Relaxed structures: Au(001) on LiGaO2(010) (β-NaFeO2 structure)

The metal film is strained to fit the substrate, and the learned potential PET-MAD placed it. DFT then relaxed the substrate's upper half and the film's two nearest planes, with the rest of the film rigid.

The interface (52 Au, 32 Ga, 32 Li and 64 O atoms), relaxed in r2SCAN+rVV10:
180
Lattice="9.9726 0 0 0 10.746 0 0 0 30.8347" pbc="T T F"
O 0.648 4.988 5.5
O 5.635 4.988 5.5
O 0.648 10.361 5.5
O 5.635 10.361 5.5
Li 2.472 4.929 5.558
Li 7.458 4.929 5.558
Li 2.472 10.302 5.558
Li 7.458 10.302 5.558
O 3.184 3.109 5.654
O 8.17 3.109 5.654
O 3.184 8.482 5.654
O 8.17 8.482 5.654
Ga 4.931 3.453 5.855
Ga 9.917 3.453 5.855
Ga 4.931 8.826 5.855
Ga 9.917 8.826 5.855
Li 0.06 0.525 7.061
Li 5.047 0.525 7.061
Ga 2.525 2.236 7.131
Ga 7.512 2.236 7.131
O 0.677 2.325 7.083
O 5.663 2.325 7.083
Li 0.06 5.898 7.061
Li 5.047 5.898 7.061
Ga 2.525 7.609 7.131
Ga 7.512 7.609 7.131
O 0.677 7.698 7.083
O 5.663 7.698 7.083
O 3.082 0.49 7.204
O 8.068 0.49 7.204
O 3.082 5.863 7.204
O 8.068 5.863 7.204
O 3.079 3.174 8.642
O 8.065 3.174 8.642
O 3.079 8.547 8.642
O 8.065 8.547 8.642
Ga 2.52 4.931 8.702
Ga 7.507 4.931 8.702
Ga 2.52 10.304 8.702
Ga 7.507 10.304 8.702
Li 0.051 3.132 8.771
Li 5.038 3.132 8.771
O 0.669 5.002 8.779
O 5.655 5.002 8.779
Li 0.051 8.505 8.771
Li 5.038 8.505 8.771
O 0.669 10.375 8.779
O 5.655 10.375 8.779
O 3.165 0.38 10.229
O 8.151 0.38 10.229
O 3.165 5.753 10.229
O 8.151 5.753 10.229
Ga 0.029 0.447 10.305
Ga 5.016 0.447 10.305
Li 2.543 2.248 10.294
Li 7.53 2.248 10.294
Ga 0.029 5.82 10.305
Ga 5.016 5.82 10.305
Li 2.543 7.621 10.294
Li 7.53 7.621 10.294
O 0.58 2.203 10.372
O 5.566 2.203 10.372
O 0.58 7.576 10.372
O 5.566 7.576 10.372
O 0.586 4.895 11.815
O 5.553 4.896 11.821
O 0.59 10.264 11.81
O 5.559 10.264 11.816
Ga 0.04 3.135 11.884
O 3.169 3.055 11.946
Ga 5.02 3.131 11.882
O 8.161 3.075 11.935
Li 2.55 4.938 11.898
Li 7.528 4.944 11.873
Ga 0.039 8.507 11.89
Ga 5.022 8.502 11.894
Li 2.556 10.299 11.895
Li 7.528 10.307 11.877
O 3.17 8.422 11.971
O 8.159 8.452 11.957
Ga 7.532 2.234 13.449
O 0.677 2.306 13.41
O 5.68 2.301 13.394
O 0.666 7.708 13.435
O 5.669 7.708 13.433
Li 0.08 0.421 13.492
Li 5.054 0.428 13.511
O 8.072 0.475 13.509
Ga 2.527 2.22 13.46
Li 0.063 5.821 13.483
Li 5.014 5.836 13.488
O 8.067 5.884 13.498
Ga 2.517 7.626 13.504
Ga 7.524 7.645 13.488
O 3.073 0.463 13.563
O 3.041 5.86 13.584
O 3.116 3.182 14.925
O 8.101 3.211 14.922
Li 5.047 3.147 15.045
Ga 7.505 4.944 14.983
O 3.092 8.537 15.009
O 8.068 8.566 15.011
Li 0.088 3.133 15.136
Ga 2.511 4.904 15.08
O 5.663 4.988 15.129
Ga 2.574 10.299 15.108
Ga 7.561 10.335 15.059
O 0.664 4.959 15.208
Li 0.077 8.509 15.215
Li 5.039 8.5 15.182
O 0.724 10.37 15.249
O 5.717 10.376 15.244
O 8.233 0.59 16.435
Li 7.476 2.314 16.448
Li 2.693 2.211 16.479
O 8.098 5.876 16.451
O 3.291 0.417 16.554
O 3.217 5.699 16.59
Li 2.597 7.543 16.588
Li 7.383 7.65 16.561
Ga 0.079 0.636 16.651
Ga 5.128 0.558 16.739
O 0.84 2.279 16.727
O 5.606 2.328 16.676
Ga 5.08 5.715 16.727
Ga 9.916 5.849 16.652
O 0.717 7.482 16.746
O 5.489 7.493 16.814
Au 5.581 3.788 18.421
Au 4.681 8.052 18.836
Au 1.485 2.754 18.893
Au 9.28 4.493 18.9
Au 3.106 5.167 18.921
Au 6.233 10.424 18.89
Au 6.933 6.117 19.043
Au 0.782 7.007 18.996
Au 2.303 9.463 19.011
Au 9.961 0.181 19.114
Au 3.846 1.163 19.123
Au 7.794 2.031 19.145
Au 8.369 8.608 19.09
Au 3.438 3.236 20.976
Au 1.22 4.947 21.021
Au 4.988 5.61 21.001
Au 2.822 7.352 20.961
Au 1.938 0.761 21.13
Au 5.759 1.635 21.095
Au 9.665 2.471 21.127
Au 7.298 4.053 21.051
Au 8.861 6.516 21.09
Au 6.508 8.119 21.1
Au 0.449 8.959 21.144
Au 4.28 9.806 21.074
Au 8.043 10.656 21.15
Au 0.036 0.327 23.168
Au 3.872 1.154 23.168
Au 7.707 1.98 23.168
Au 1.57 2.807 23.168
Au 5.406 3.634 23.168
Au 9.242 4.46 23.168
Au 3.105 5.287 23.168
Au 6.94 6.113 23.168
Au 0.803 6.94 23.168
Au 4.639 7.767 23.168
Au 8.474 8.593 23.168
Au 2.337 9.42 23.168
Au 6.173 10.246 23.168
Au 1.954 0.74 25.218
Au 5.789 1.567 25.218
Au 9.625 2.394 25.218
Au 3.488 3.22 25.218
Au 7.324 4.047 25.218
Au 1.187 4.873 25.218
Au 5.022 5.7 25.218
Au 8.858 6.527 25.218
Au 2.721 7.353 25.218
Au 6.557 8.18 25.218
Au 0.42 9.007 25.218
Au 4.255 9.833 25.218
Au 8.091 10.66 25.218

The substrate's slab alone (32 Ga, 32 Li and 64 O atoms), relaxed in r2SCAN+rVV10:
128
Lattice="9.9726 0 0 0 10.746 0 0 0 30.8347" pbc="T T F"
O 0.648 4.988 5.5
O 5.635 4.988 5.5
O 0.648 10.361 5.5
O 5.635 10.361 5.5
Li 2.472 4.929 5.558
Li 7.458 4.929 5.558
Li 2.472 10.302 5.558
Li 7.458 10.302 5.558
O 3.184 3.109 5.654
O 8.17 3.109 5.654
O 3.184 8.482 5.654
O 8.17 8.482 5.654
Ga 4.931 3.453 5.855
Ga 9.917 3.453 5.855
Ga 4.931 8.826 5.855
Ga 9.917 8.826 5.855
Li 0.06 0.525 7.061
Li 5.047 0.525 7.061
Ga 2.525 2.236 7.131
Ga 7.512 2.236 7.131
O 0.677 2.325 7.083
O 5.663 2.325 7.083
Li 0.06 5.898 7.061
Li 5.047 5.898 7.061
Ga 2.525 7.609 7.131
Ga 7.512 7.609 7.131
O 0.677 7.698 7.083
O 5.663 7.698 7.083
O 3.082 0.49 7.204
O 8.068 0.49 7.204
O 3.082 5.863 7.204
O 8.068 5.863 7.204
O 3.079 3.174 8.642
O 8.065 3.174 8.642
O 3.079 8.547 8.642
O 8.065 8.547 8.642
Ga 2.52 4.931 8.702
Ga 7.507 4.931 8.702
Ga 2.52 10.304 8.702
Ga 7.507 10.304 8.702
Li 0.051 3.132 8.771
Li 5.038 3.132 8.771
O 0.669 5.002 8.779
O 5.655 5.002 8.779
Li 0.051 8.505 8.771
Li 5.038 8.505 8.771
O 0.669 10.375 8.779
O 5.655 10.375 8.779
O 3.165 0.38 10.229
O 8.151 0.38 10.229
O 3.165 5.753 10.229
O 8.151 5.753 10.229
Ga 0.029 0.447 10.305
Ga 5.016 0.447 10.305
Li 2.543 2.248 10.294
Li 7.53 2.248 10.294
Ga 0.029 5.82 10.305
Ga 5.016 5.82 10.305
Li 2.543 7.621 10.294
Li 7.53 7.621 10.294
O 0.58 2.203 10.372
O 5.566 2.203 10.372
O 0.58 7.576 10.372
O 5.566 7.576 10.372
O 0.58 4.89 11.807
O 5.566 4.89 11.807
O 0.58 10.263 11.807
O 5.566 10.263 11.807
Ga 0.029 3.134 11.875
Ga 5.016 3.134 11.875
Li 2.543 4.934 11.885
Li 7.53 4.934 11.885
Ga 0.029 8.507 11.875
Ga 5.016 8.507 11.875
Li 2.543 10.307 11.885
Li 7.53 10.307 11.885
O 3.165 3.066 11.95
O 8.151 3.066 11.95
O 3.165 8.439 11.95
O 8.151 8.439 11.95
Li 0.052 0.445 13.408
Li 5.038 0.445 13.408
O 0.668 2.315 13.4
O 5.655 2.315 13.4
Li 0.052 5.818 13.408
Li 5.038 5.818 13.408
O 0.668 7.688 13.4
O 5.655 7.688 13.4
O 3.078 0.487 13.537
O 8.064 0.487 13.537
Ga 2.52 2.244 13.478
Ga 7.507 2.244 13.478
O 3.078 5.86 13.537
O 8.064 5.86 13.537
Ga 2.52 7.617 13.478
Ga 7.507 7.617 13.478
O 3.081 3.176 14.975
O 8.067 3.176 14.975
Ga 2.526 4.923 15.047
Ga 7.512 4.923 15.047
O 3.081 8.549 14.975
O 8.067 8.549 14.975
Ga 2.526 10.296 15.047
Ga 7.512 10.296 15.047
Li 0.06 3.211 15.119
Li 5.047 3.211 15.119
O 0.677 5.012 15.095
O 5.663 5.012 15.095
Li 0.06 8.584 15.119
Li 5.047 8.584 15.119
O 0.677 10.385 15.095
O 5.663 10.385 15.095
Ga 4.931 0.766 16.323
Ga 9.917 0.766 16.323
Ga 4.931 6.139 16.323
Ga 9.917 6.139 16.323
O 3.183 0.422 16.523
O 8.169 0.422 16.523
O 3.183 5.795 16.523
O 8.169 5.795 16.523
Li 2.471 2.242 16.62
Li 7.457 2.242 16.62
Li 2.471 7.615 16.62
Li 7.457 7.615 16.62
O 0.647 2.301 16.679
O 5.633 2.301 16.679
O 0.647 7.674 16.679
O 5.633 7.674 16.679

The strained film alone (52 Au atoms), relaxed in r2SCAN+rVV10:
52
Lattice="9.9726 0 0 0 10.746 0 0 0 30.8347" pbc="T T F"
Au 0.075 0.437 18.846
Au 3.911 1.264 18.846
Au 7.747 2.091 18.846
Au 1.61 2.917 18.846
Au 5.445 3.744 18.846
Au 9.281 4.571 18.846
Au 3.144 5.397 18.846
Au 6.979 6.224 18.846
Au 0.842 7.051 18.846
Au 4.678 7.877 18.846
Au 8.514 8.704 18.846
Au 2.377 9.53 18.846
Au 6.212 10.357 18.846
Au 8.132 0.025 20.914
Au 1.995 0.852 20.914
Au 5.83 1.679 20.914
Au 9.666 2.505 20.914
Au 3.529 3.332 20.914
Au 7.365 4.159 20.914
Au 1.228 4.985 20.914
Au 5.063 5.812 20.914
Au 8.899 6.638 20.914
Au 2.762 7.465 20.914
Au 6.598 8.292 20.914
Au 0.461 9.118 20.914
Au 4.296 9.945 20.914
Au 0.081 0.443 22.997
Au 3.917 1.269 22.997
Au 7.753 2.096 22.997
Au 1.616 2.923 22.997
Au 5.451 3.749 22.997
Au 9.287 4.576 22.997
Au 3.15 5.402 22.997
Au 6.985 6.229 22.997
Au 0.848 7.056 22.997
Au 4.684 7.882 22.997
Au 8.52 8.709 22.997
Au 2.383 9.536 22.997
Au 6.218 10.362 22.997
Au 8.136 0.029 25.047
Au 1.999 0.856 25.047
Au 5.835 1.683 25.047
Au 9.67 2.509 25.047
Au 3.533 3.336 25.047
Au 7.369 4.162 25.047
Au 1.232 4.989 25.047
Au 5.068 5.816 25.047
Au 8.903 6.642 25.047
Au 2.766 7.469 25.047
Au 6.602 8.296 25.047
Au 0.465 9.122 25.047
Au 4.301 9.949 25.047
